Relaxed structures from a DFT study of Co on Ru's site at the basal ⟨a⟩ edge dislocation in Ru (P63/mmc)

They can include metastable forms and reference structures, such as a clean host or a free molecule. Learned potentials proposed many of the starting structures, and made any amorphous part.

The defect in the dipole's cell (CoRu743), relaxed in PBEsol with the first 500 atoms held:
744
Lattice="41.8698 0 0 0.0729 25.5336 2.3305 0 0 9.3219" pbc="T T T"
Ru 9.901 5.577 0.554
Ru 4.471 1.298 0.74
Ru 15.733 1.311 0.733
Ru 7.262 1.406 0.698
Ru 10.095 1.443 0.69
Ru 12.938 1.419 0.696
Ru 4.173 5.471 0.749
Ru 16.022 5.474 0.738
Ru 7.103 5.578 0.681
Ru 13.245 5.621 0.669
Ru 26.88 0.746 0.822
Ru 29.653 0.678 0.839
Ru 32.44 0.684 0.839
Ru 35.215 0.752 0.82
Ru 24.102 0.865 0.804
Ru 37.989 0.869 0.803
Ru 21.319 1.009 0.784
Ru 40.768 1.008 0.784
Ru 1.676 1.15 0.764
Ru 18.534 1.159 0.763
Ru 29.698 4.915 0.788
Ru 32.416 4.92 0.789
Ru 26.981 4.971 0.786
Ru 35.134 4.976 0.785
Ru 24.264 5.072 0.781
Ru 37.849 5.077 0.781
Ru 21.541 5.201 0.775
Ru 40.57 5.202 0.775
Ru 1.43 5.335 0.768
Ru 18.815 5.339 0.767
Ru 8.628 3.496 1.405
Ru 11.547 3.532 1.365
Ru 0.19 3.17 1.537
Ru 20.036 3.173 1.536
Ru 2.963 3.311 1.514
Ru 17.249 3.324 1.504
Ru 5.788 3.47 1.456
Ru 14.428 3.473 1.461
Ru 36.436 7.144 1.549
Ru 38.963 11.541 1.546
Ru 28.304 2.821 1.577
Ru 31.051 2.791 1.58
Ru 33.801 2.825 1.576
Ru 25.554 2.906 1.566
Ru 36.548 2.911 1.566
Ru 22.799 3.031 1.552
Ru 39.3 3.033 1.553
Ru 39.115 7.257 1.551
Ru 20.35 7.39 1.56
Ru 41.782 7.389 1.557
Ru 2.553 7.53 1.575
Ru 17.712 7.539 1.58
Ru 5.15 7.698 1.622
Ru 15.136 7.723 1.636
Ru 41.578 11.687 1.561
Ru 2.316 11.837 1.58
Ru 17.971 11.848 1.583
Ru 4.92 11.984 1.602
Ru 15.368 11.998 1.605
Ru 7.533 12.089 1.621
Ru 10.146 12.115 1.636
Ru 12.755 12.094 1.623
Ru 41.43 16 1.55
Ru 2.19 16.139 1.56
Ru 4.835 16.262 1.568
Ru 7.493 16.35 1.574
Ru 15.468 16.273 1.569
Ru 10.153 16.38 1.577
Ru 12.812 16.356 1.575
Ru 7.663 7.888 1.708
Ru 12.62 7.874 1.74
Ru 10.159 7.818 1.769
Ru 11.422 5.6 2.842
Ru 8.68 5.588 2.918
Ru 8.665 1.425 3.028
Ru 11.523 1.447 3.008
Ru 14.332 1.374 3.049
Ru 5.598 5.536 3.048
Ru 25.491 0.802 3.143
Ru 36.601 0.806 3.144
Ru 22.711 0.936 3.125
Ru 39.378 0.937 3.123
Ru 0.287 1.079 3.105
Ru 19.927 1.083 3.104
Ru 3.072 1.224 3.084
Ru 17.135 1.235 3.081
Ru 5.876 1.366 3.051
Ru 31.057 4.91 3.119
Ru 33.775 4.941 3.117
Ru 25.622 5.018 3.114
Ru 36.492 5.023 3.114
Ru 22.904 5.135 3.109
Ru 39.209 5.138 3.109
Ru 0.062 5.268 3.103
Ru 20.179 5.269 3.102
Ru 2.804 5.402 3.094
Ru 17.424 5.408 3.087
Ru 14.637 5.551 3.055
Ru 39.031 9.393 3.096
Ru 41.662 9.532 3.106
Ru 2.405 9.682 3.123
Ru 17.877 9.694 3.126
Ru 41.514 13.845 3.095
Ru 2.259 13.991 3.11
Ru 4.883 14.128 3.126
Ru 15.413 14.139 3.127
Ru 7.516 14.218 3.138
Ru 12.781 14.225 3.141
Ru 10.149 14.255 3.145
Ru 41.309 18.143 3.099
Ru 2.106 18.274 3.105
Ru 18.208 18.285 3.106
Ru 4.784 18.389 3.108
Ru 15.529 18.399 3.109
Ru 7.47 18.469 3.11
Ru 10.157 18.503 3.111
Ru 12.845 18.476 3.11
Ru 38.25 22.219 3.148
Ru 41.029 22.362 3.119
Ru 1.918 22.499 3.104
Ru 18.419 22.509 3.104
Ru 4.67 22.621 3.091
Ru 15.664 22.633 3.09
Ru 7.418 22.709 3.08
Ru 10.166 22.745 3.076
Ru 12.916 22.717 3.08
Ru 28.269 0.706 3.165
Ru 31.045 0.668 3.172
Ru 33.83 0.711 3.159
Ru 4.992 9.849 3.151
Ru 15.295 9.866 3.158
Ru 7.577 9.971 3.202
Ru 10.145 9.992 3.228
Ru 12.716 9.982 3.209
Ru 10.095 3.496 3.707
Ru 12.965 3.523 3.729
Ru 4.374 3.387 3.818
Ru 15.847 3.402 3.819
Ru 7.219 3.535 3.766
Ru 6.004 24.78 3.836
Ru 14.339 24.794 3.835
Ru 8.776 24.852 3.818
Ru 11.563 24.857 3.816
Ru 29.679 2.797 3.911
Ru 32.426 2.8 3.909
Ru 26.929 2.857 3.902
Ru 35.174 2.863 3.902
Ru 24.178 2.965 3.89
Ru 37.924 2.969 3.89
Ru 21.42 3.101 3.875
Ru 40.679 3.101 3.876
Ru 1.574 3.241 3.858
Ru 18.645 3.248 3.851
Ru 35.094 7.098 3.878
Ru 37.776 7.198 3.88
Ru 21.679 7.32 3.885
Ru 40.451 7.322 3.884
Ru 1.236 7.458 3.894
Ru 19.028 7.463 3.896
Ru 3.858 7.61 3.922
Ru 16.419 7.627 3.931
Ru 40.271 11.614 3.884
Ru 1.012 11.762 3.901
Ru 3.618 11.914 3.922
Ru 16.671 11.926 3.925
Ru 6.225 12.043 3.942
Ru 14.065 12.057 3.946
Ru 40.121 15.926 3.873
Ru 0.873 16.07 3.886
Ru 3.511 16.205 3.895
Ru 16.792 16.215 3.895
Ru 6.163 16.311 3.901
Ru 14.141 16.321 3.902
Ru 8.823 16.374 3.906
Ru 11.482 16.376 3.906
Ru 39.795 20.197 3.889
Ru 0.649 20.329 3.881
Ru 3.369 20.455 3.876
Ru 16.955 20.466 3.876
Ru 6.086 20.557 3.871
Ru 8.803 20.618 3.868
Ru 11.521 20.618 3.868
Ru 14.239 20.567 3.871
Ru 36.747 24.236 3.919
Ru 39.541 24.381 3.892
Ru 0.451 24.524 3.873
Ru 19.899 24.53 3.872
Ru 3.228 24.663 3.855
Ru 17.116 24.674 3.852
Ru 6.408 7.809 3.983
Ru 13.884 7.835 4.021
Ru 8.841 12.116 3.961
Ru 11.449 12.112 3.962
Ru 8.9 7.882 4.086
Ru 11.399 7.853 4.086
Ru 10.269 5.571 5.209
Ru 13.051 5.58 5.301
Ru 21.319 1.009 5.445
Ru 40.768 1.008 5.445
Ru 1.677 1.151 5.426
Ru 18.533 1.158 5.423
Ru 4.471 1.296 5.399
Ru 15.732 1.314 5.398
Ru 7.263 1.408 5.362
Ru 10.099 1.441 5.35
Ru 12.938 1.415 5.354
Ru 29.699 4.918 5.45
Ru 32.417 4.917 5.449
Ru 26.981 4.971 5.446
Ru 35.133 4.976 5.447
Ru 24.264 5.072 5.442
Ru 37.85 5.078 5.442
Ru 21.542 5.2 5.436
Ru 40.57 5.203 5.437
Ru 1.424 5.335 5.429
Ru 18.805 5.34 5.428
Ru 4.2 5.466 5.408
Ru 16.055 5.485 5.403
Ru 6.974 5.611 5.356
Ru 37.711 9.328 5.423
Ru 40.349 9.462 5.431
Ru 1.101 9.605 5.444
Ru 19.177 9.613 5.447
Ru 40.21 13.77 5.416
Ru 0.951 13.918 5.433
Ru 3.57 14.062 5.449
Ru 39.986 18.074 5.423
Ru 0.77 18.21 5.434
Ru 3.444 18.335 5.437
Ru 16.87 18.346 5.438
Ru 6.126 18.435 5.439
Ru 14.188 18.442 5.44
Ru 8.813 18.493 5.441
Ru 11.502 18.498 5.441
Ru 0.54 22.431 5.442
Ru 19.799 22.439 5.442
Ru 3.295 22.563 5.428
Ru 17.041 22.574 5.428
Ru 6.044 22.671 5.416
Ru 8.793 22.734 5.408
Ru 11.54 22.739 5.406
Ru 14.29 22.681 5.415
Ru 26.879 0.745 5.482
Ru 29.655 0.68 5.501
Ru 32.442 0.682 5.499
Ru 35.215 0.753 5.481
Ru 24.102 0.865 5.465
Ru 37.99 0.869 5.463
Ru 3.703 9.761 5.466
Ru 16.585 9.782 5.469
Ru 6.28 9.925 5.505
Ru 14.003 9.938 5.516
Ru 16.725 14.076 5.45
Ru 6.198 14.183 5.463
Ru 8.833 14.246 5.474
Ru 14.098 14.19 5.466
Ru 11.465 14.251 5.474
Ru 39.644 22.291 5.46
Ru 8.864 9.995 5.552
Ru 11.425 9.997 5.553
Ru 8.654 3.524 6.037
Ru 5.778 3.46 6.131
Ru 11.563 3.492 6.06
Ru 14.411 3.491 6.104
Ru 10.173 24.868 6.145
Ru 28.303 2.821 6.237
Ru 31.052 2.791 6.241
Ru 33.8 2.825 6.238
Ru 25.555 2.905 6.227
Ru 36.549 2.911 6.227
Ru 22.8 3.03 6.213
Ru 39.301 3.033 6.214
Ru 0.189 3.17 6.199
Ru 20.034 3.174 6.195
Ru 2.968 3.313 6.171
Ru 17.253 3.323 6.17
Ru 36.436 7.144 6.209
Ru 39.115 7.258 6.212
Ru 20.35 7.39 6.219
Ru 41.782 7.389 6.219
Ru 2.556 7.528 6.234
Ru 17.717 7.541 6.242
Ru 38.963 11.541 6.207
Ru 41.578 11.687 6.222
Ru 2.316 11.837 6.241
Ru 17.971 11.849 6.244
Ru 41.43 15.999 6.211
Ru 2.19 16.139 6.221
Ru 4.835 16.262 6.229
Ru 7.493 16.349 6.235
Ru 15.468 16.273 6.23
Ru 10.152 16.38 6.238
Ru 12.812 16.356 6.235
Ru 38.414 20.13 6.224
Ru 41.158 20.264 6.215
Ru 2.01 20.394 6.209
Ru 18.316 20.404 6.209
Ru 4.727 20.509 6.204
Ru 15.597 20.52 6.204
Ru 7.445 20.594 6.2
Ru 10.162 20.626 6.198
Ru 12.879 20.6 6.2
Ru 38.146 24.308 6.234
Ru 21.291 24.456 6.213
Ru 40.931 24.453 6.213
Ru 1.84 24.595 6.194
Ru 18.507 24.604 6.193
Ru 4.617 24.726 6.174
Ru 15.727 24.736 6.174
Ru 7.388 24.823 6.159
Ru 12.949 24.831 6.153
Ru 5.148 7.696 6.282
Ru 15.139 7.734 6.302
Ru 4.92 11.984 6.263
Ru 15.369 11.998 6.266
Ru 7.533 12.088 6.28
Ru 10.145 12.115 6.297
Ru 12.755 12.094 6.286
Ru 35.341 24.166 6.268
Ru 10.139 7.82 6.431
Ru 7.669 7.877 6.381
Ru 12.633 7.89 6.387
Ru 8.727 5.606 7.514
Ru 11.46 5.591 7.553
Ru 3.073 1.223 7.745
Ru 17.135 1.237 7.741
Ru 5.872 1.363 7.715
Ru 8.673 1.441 7.674
Ru 11.529 1.432 7.689
Ru 14.325 1.382 7.705
Ru 5.578 5.539 7.727
Ru 14.614 5.551 7.693
Ru 7.418 22.709 7.742
Ru 10.167 22.744 7.737
Ru 12.915 22.716 7.74
Ru 28.265 0.705 7.822
Ru 31.051 0.667 7.833
Ru 33.826 0.711 7.824
Ru 25.493 0.8 7.807
Ru 36.601 0.808 7.803
Ru 22.712 0.935 7.785
Ru 39.378 0.937 7.785
Ru 0.286 1.079 7.766
Ru 19.926 1.083 7.765
Ru 31.057 4.91 7.78
Ru 33.775 4.941 7.779
Ru 25.622 5.018 7.775
Ru 36.492 5.023 7.775
Ru 22.904 5.135 7.77
Ru 39.209 5.138 7.77
Ru 0.06 5.268 7.764
Ru 20.178 5.269 7.763
Ru 2.807 5.401 7.752
Ru 17.427 5.41 7.752
Ru 39.031 9.393 7.757
Ru 41.662 9.532 7.768
Ru 2.405 9.682 7.783
Ru 17.878 9.694 7.788
Ru 4.992 9.846 7.812
Ru 15.296 9.871 7.82
Ru 41.515 13.844 7.756
Ru 2.259 13.991 7.771
Ru 4.883 14.127 7.786
Ru 15.413 14.14 7.789
Ru 7.516 14.219 7.8
Ru 12.781 14.225 7.801
Ru 10.149 14.255 7.806
Ru 41.309 18.143 7.761
Ru 2.105 18.275 7.767
Ru 18.207 18.285 7.767
Ru 4.785 18.389 7.769
Ru 15.53 18.399 7.77
Ru 7.469 18.47 7.771
Ru 10.158 18.503 7.772
Ru 12.845 18.476 7.771
Ru 38.255 22.221 7.804
Ru 41.028 22.362 7.781
Ru 1.919 22.499 7.765
Ru 18.419 22.508 7.765
Ru 4.671 22.622 7.751
Ru 15.664 22.633 7.752
Ru 7.572 9.978 7.861
Ru 10.147 9.992 7.889
Ru 12.711 9.979 7.872
Ru 7.233 3.523 8.403
Ru 10.09 3.501 8.373
Ru 12.978 3.547 8.415
Ru 21.419 3.101 8.536
Ru 40.678 3.101 8.538
Ru 1.576 3.241 8.517
Ru 18.647 3.249 8.515
Ru 4.365 3.387 8.488
Ru 15.836 3.402 8.469
Ru 35.094 7.1 8.539
Ru 37.776 7.197 8.541
Ru 21.679 7.32 8.545
Ru 40.451 7.322 8.545
Ru 40.271 11.614 8.545
Ru 40.12 15.926 8.534
Ru 0.873 16.071 8.547
Ru 39.789 20.197 8.549
Ru 0.649 20.33 8.542
Ru 3.37 20.455 8.537
Ru 16.956 20.466 8.537
Ru 6.086 20.557 8.532
Ru 8.803 20.615 8.529
Ru 11.521 20.622 8.529
Ru 14.238 20.566 8.532
Ru 0.45 24.524 8.534
Ru 19.899 24.531 8.533
Ru 3.229 24.663 8.515
Ru 17.116 24.675 8.513
Ru 6.003 24.781 8.498
Ru 8.778 24.85 8.479
Ru 14.338 24.793 8.495
Ru 11.565 24.858 8.479
Ru 29.678 2.797 8.571
Ru 32.425 2.8 8.572
Ru 26.929 2.857 8.563
Ru 35.175 2.863 8.563
Ru 24.178 2.964 8.551
Ru 37.923 2.969 8.551
Ru 1.237 7.458 8.554
Ru 19.03 7.463 8.559
Ru 3.858 7.607 8.583
Ru 16.42 7.631 8.595
Ru 1.012 11.762 8.562
Ru 3.618 11.912 8.583
Ru 16.671 11.928 8.587
Ru 6.224 12.047 8.604
Ru 8.841 12.112 8.62
Ru 11.449 12.118 8.625
Ru 14.064 12.053 8.607
Ru 3.511 16.204 8.556
Ru 16.792 16.216 8.557
Ru 6.163 16.312 8.562
Ru 14.141 16.32 8.564
Ru 8.823 16.373 8.567
Ru 11.483 16.377 8.567
Ru 36.747 24.234 8.578
Ru 39.541 24.382 8.554
Ru 6.411 7.811 8.66
Ru 13.888 7.837 8.66
Ru 8.905 7.877 8.739
Ru 11.405 7.865 8.753
Ru 37.71 9.328 10.084
Ru 40.349 9.461 10.092
Ru 1.102 9.605 10.105
Ru 19.177 9.613 10.107
Ru 3.701 9.763 10.126
Ru 16.581 9.779 10.133
Ru 40.21 13.77 10.077
Ru 0.951 13.918 10.094
Ru 3.57 14.063 10.11
Ru 16.725 14.075 10.112
Ru 6.198 14.181 10.124
Ru 8.833 14.248 10.134
Ru 11.465 14.249 10.136
Ru 14.098 14.192 10.126
Ru 39.985 18.074 10.086
Ru 0.77 18.21 10.094
Ru 3.444 18.335 10.098
Ru 16.87 18.346 10.099
Ru 6.126 18.434 10.101
Ru 14.188 18.444 10.101
Ru 8.813 18.495 10.102
Ru 11.502 18.497 10.102
Ru 39.642 22.291 10.123
Ru 0.54 22.431 10.102
Ru 19.8 22.439 10.104
Ru 3.295 22.563 10.089
Ru 17.041 22.575 10.089
Ru 6.044 22.671 10.077
Ru 8.793 22.735 10.068
Ru 11.541 22.739 10.069
Ru 14.289 22.68 10.076
Ru 6.283 9.923 10.167
Ru 14.004 9.938 10.177
Ru 8.863 10.001 10.21
Ru 11.424 9.991 10.218
Ru 4.617 24.724 10.837
Ru 15.725 24.739 10.833
Ru 7.392 24.823 10.816
Ru 12.953 24.833 10.817
Ru 10.167 24.869 10.807
Ru 38.411 20.131 10.888
Ru 41.159 20.264 10.876
Ru 2.01 20.394 10.87
Ru 18.316 20.404 10.87
Ru 4.728 20.509 10.865
Ru 15.597 20.52 10.865
Ru 7.445 20.593 10.861
Ru 10.162 20.626 10.859
Ru 12.88 20.6 10.861
Ru 35.346 24.169 10.926
Ru 38.145 24.309 10.896
Ru 21.292 24.456 10.874
Ru 40.932 24.453 10.874
Ru 1.84 24.595 10.855
Ru 18.506 24.604 10.854
Ru 31.037 15.542 1.432
Co 28.512 15.554 1.438
Ru 31.062 7.032 1.546
Ru 25.691 7.138 1.548
Ru 28.375 7.063 1.547
Ru 33.75 7.065 1.547
Ru 28.439 11.315 1.518
Ru 31.069 11.284 1.509
Ru 33.702 11.317 1.518
Ru 25.812 11.402 1.527
Ru 36.337 11.407 1.531
Ru 23.19 11.539 1.546
Ru 33.632 15.555 1.458
Ru 25.963 15.663 1.5
Ru 36.225 15.687 1.506
Ru 23.364 15.845 1.533
Ru 38.814 15.85 1.534
Ru 23.014 7.255 1.551
Ru 20.577 11.692 1.563
Ru 20.743 16.004 1.551
Ru 18.115 16.149 1.561
Ru 28.588 17.613 2.902
Ru 31.081 17.716 2.89
Ru 33.55 17.656 2.938
Ru 28.466 13.445 3.017
Ru 31.074 13.42 3.022
Ru 33.685 13.446 3.038
Ru 26.086 17.807 3.026
Ru 36.07 17.835 3.036
Ru 28.34 4.937 3.118
Ru 28.409 9.181 3.083
Ru 31.067 9.161 3.08
Ru 33.727 9.185 3.083
Ru 25.753 9.27 3.088
Ru 36.385 9.271 3.089
Ru 23.11 9.39 3.096
Ru 20.483 9.535 3.108
Ru 25.855 13.54 3.053
Ru 36.299 13.549 3.055
Ru 23.254 13.691 3.076
Ru 38.904 13.695 3.077
Ru 20.649 13.849 3.096
Ru 18.036 14.001 3.113
Ru 23.509 17.998 3.078
Ru 38.664 18.003 3.084
Ru 20.874 18.148 3.1
Ru 23.965 22.216 3.146
Ru 21.185 22.365 3.122
Ru 26.807 22.038 3.21
Ru 35.439 22.072 3.187
Ru 29.65 22.038 3.255
Ru 32.564 22.009 3.281
Ru 29.753 11.288 3.844
Ru 32.387 11.291 3.844
Ru 29.787 15.534 3.75
Ru 32.353 15.539 3.765
Ru 27.225 15.596 3.793
Ru 34.937 15.608 3.812
Ru 24.642 15.758 3.849
Ru 29.718 7.038 3.877
Ru 32.406 7.042 3.877
Ru 27.032 7.095 3.878
Ru 24.351 7.194 3.88
Ru 27.126 11.35 3.853
Ru 35.021 11.351 3.855
Ru 24.497 11.465 3.869
Ru 37.651 11.471 3.869
Ru 21.881 11.614 3.885
Ru 19.274 11.77 3.904
Ru 37.516 15.771 3.852
Ru 22.05 15.927 3.872
Ru 19.43 16.078 3.887
Ru 25.16 20.052 3.914
Ru 37.018 20.066 3.911
Ru 22.415 20.199 3.889
Ru 19.678 20.338 3.882
Ru 25.487 24.222 3.919
Ru 22.685 24.381 3.895
Ru 28.165 19.929 3.995
Ru 34.241 19.923 3.964
Ru 28.279 24.12 3.963
Ru 31.116 24.091 3.968
Ru 33.954 24.125 3.956
Ru 30.952 19.963 4.106
Ru 29.818 17.683 5.223
Ru 32.317 17.652 5.232
Ru 27.34 17.697 5.299
Ru 34.809 17.723 5.335
Ru 27.08 9.218 5.416
Ru 29.738 9.162 5.412
Ru 32.397 9.162 5.412
Ru 35.057 9.223 5.416
Ru 24.43 9.324 5.423
Ru 21.795 9.461 5.432
Ru 29.769 13.423 5.356
Ru 32.375 13.419 5.358
Ru 27.158 13.48 5.373
Ru 34.993 13.491 5.376
Ru 24.555 13.613 5.397
Ru 37.602 13.619 5.396
Ru 21.952 13.771 5.416
Ru 19.343 13.926 5.435
Ru 24.808 17.913 5.392
Ru 37.361 17.922 5.396
Ru 22.197 18.075 5.423
Ru 19.544 18.218 5.434
Ru 25.373 22.134 5.497
Ru 36.843 22.145 5.501
Ru 22.574 22.291 5.465
Ru 28.252 22.005 5.58
Ru 31.12 22.036 5.61
Ru 33.998 21.998 5.553
Ru 31.066 15.543 6.087
Ru 28.505 15.554 6.109
Ru 33.638 15.563 6.118
Ru 31.063 7.034 6.207
Ru 25.691 7.14 6.21
Ru 28.375 7.062 6.208
Ru 33.75 7.066 6.208
Ru 23.013 7.254 6.212
Ru 28.44 11.315 6.178
Ru 31.07 11.282 6.173
Ru 33.704 11.316 6.179
Ru 25.81 11.401 6.192
Ru 36.337 11.405 6.192
Ru 23.188 11.538 6.207
Ru 20.577 11.692 6.224
Ru 25.938 15.671 6.163
Ru 36.227 15.684 6.167
Ru 23.352 15.845 6.195
Ru 38.815 15.85 6.195
Ru 20.742 16.004 6.212
Ru 18.113 16.149 6.222
Ru 23.795 20.13 6.229
Ru 21.041 20.269 6.216
Ru 24.084 24.303 6.236
Ru 26.584 19.983 6.257
Ru 35.619 19.996 6.271
Ru 29.693 24.087 6.309
Ru 32.551 24.108 6.29
Ru 26.888 24.16 6.267
Ru 32.538 19.946 6.399
Ru 29.79 19.931 6.471
Ru 31.061 17.711 7.545
Ru 33.556 17.646 7.612
Ru 28.606 17.661 7.576
Ru 28.409 9.187 7.744
Ru 31.066 9.158 7.742
Ru 33.727 9.186 7.745
Ru 36.385 9.271 7.75
Ru 28.465 13.443 7.696
Ru 31.072 13.423 7.681
Ru 33.685 13.446 7.698
Ru 25.856 13.543 7.715
Ru 36.299 13.55 7.717
Ru 23.254 13.692 7.737
Ru 38.904 13.695 7.738
Ru 26.093 17.815 7.686
Ru 36.069 17.833 7.697
Ru 23.514 18 7.742
Ru 38.666 18.001 7.743
Ru 28.34 4.938 7.779
Ru 25.753 9.267 7.75
Ru 23.11 9.39 7.758
Ru 20.484 9.536 7.769
Ru 20.649 13.849 7.757
Ru 18.036 14.002 7.774
Ru 20.874 18.148 7.76
Ru 23.969 22.214 7.813
Ru 21.183 22.366 7.782
Ru 32.586 22.037 7.914
Ru 26.791 22.062 7.853
Ru 35.429 22.062 7.863
Ru 29.667 21.999 7.951
Ru 29.789 15.544 8.434
Ru 32.352 15.534 8.431
Ru 29.718 7.039 8.539
Ru 32.406 7.042 8.538
Ru 27.032 7.094 8.54
Ru 24.351 7.194 8.541
Ru 29.757 11.292 8.508
Ru 32.386 11.291 8.506
Ru 27.122 11.351 8.519
Ru 35.021 11.353 8.516
Ru 24.497 11.468 8.53
Ru 37.651 11.47 8.53
Ru 21.882 11.614 8.546
Ru 27.228 15.598 8.482
Ru 34.933 15.61 8.473
Ru 24.648 15.762 8.511
Ru 37.518 15.769 8.515
Ru 22.051 15.927 8.534
Ru 19.431 16.078 8.548
Ru 19.679 20.337 8.543
Ru 19.274 11.77 8.564
Ru 27.964 19.909 8.642
Ru 34.111 19.956 8.638
Ru 25.196 20.062 8.575
Ru 37.045 20.061 8.57
Ru 22.405 20.199 8.551
Ru 28.28 24.116 8.622
Ru 31.12 24.091 8.627
Ru 33.955 24.127 8.621
Ru 25.485 24.227 8.583
Ru 22.685 24.379 8.554
Ru 31.311 19.95 8.767
Ru 29.806 17.657 9.893
Ru 32.306 17.652 9.903
Ru 29.752 13.429 10.025
Ru 32.371 13.427 10.02
Ru 27.179 13.494 10.045
Ru 34.991 13.489 10.037
Ru 27.362 17.68 9.998
Ru 34.803 17.721 9.981
Ru 24.817 17.908 10.047
Ru 27.08 9.218 10.077
Ru 29.737 9.161 10.073
Ru 32.397 9.164 10.073
Ru 35.057 9.222 10.078
Ru 24.43 9.325 10.084
Ru 21.794 9.462 10.093
Ru 24.559 13.615 10.055
Ru 37.601 13.62 10.058
Ru 21.955 13.772 10.078
Ru 19.344 13.926 10.096
Ru 37.36 17.924 10.057
Ru 22.2 18.074 10.084
Ru 19.545 18.218 10.095
Ru 22.572 22.29 10.124
Ru 28.237 21.984 10.222
Ru 33.984 22.01 10.237
Ru 25.383 22.136 10.168
Ru 36.852 22.145 10.153
Ru 31.129 22.031 10.265
Ru 26.595 19.977 10.937
Ru 35.639 19.992 10.913
Ru 23.795 20.127 10.886
Ru 21.042 20.269 10.877
Ru 26.894 24.154 10.934
Ru 24.083 24.302 10.898
Ru 29.688 24.102 10.95
Ru 32.544 24.092 10.966
Ru 29.776 19.943 11.082
Ru 32.497 19.927 11.123
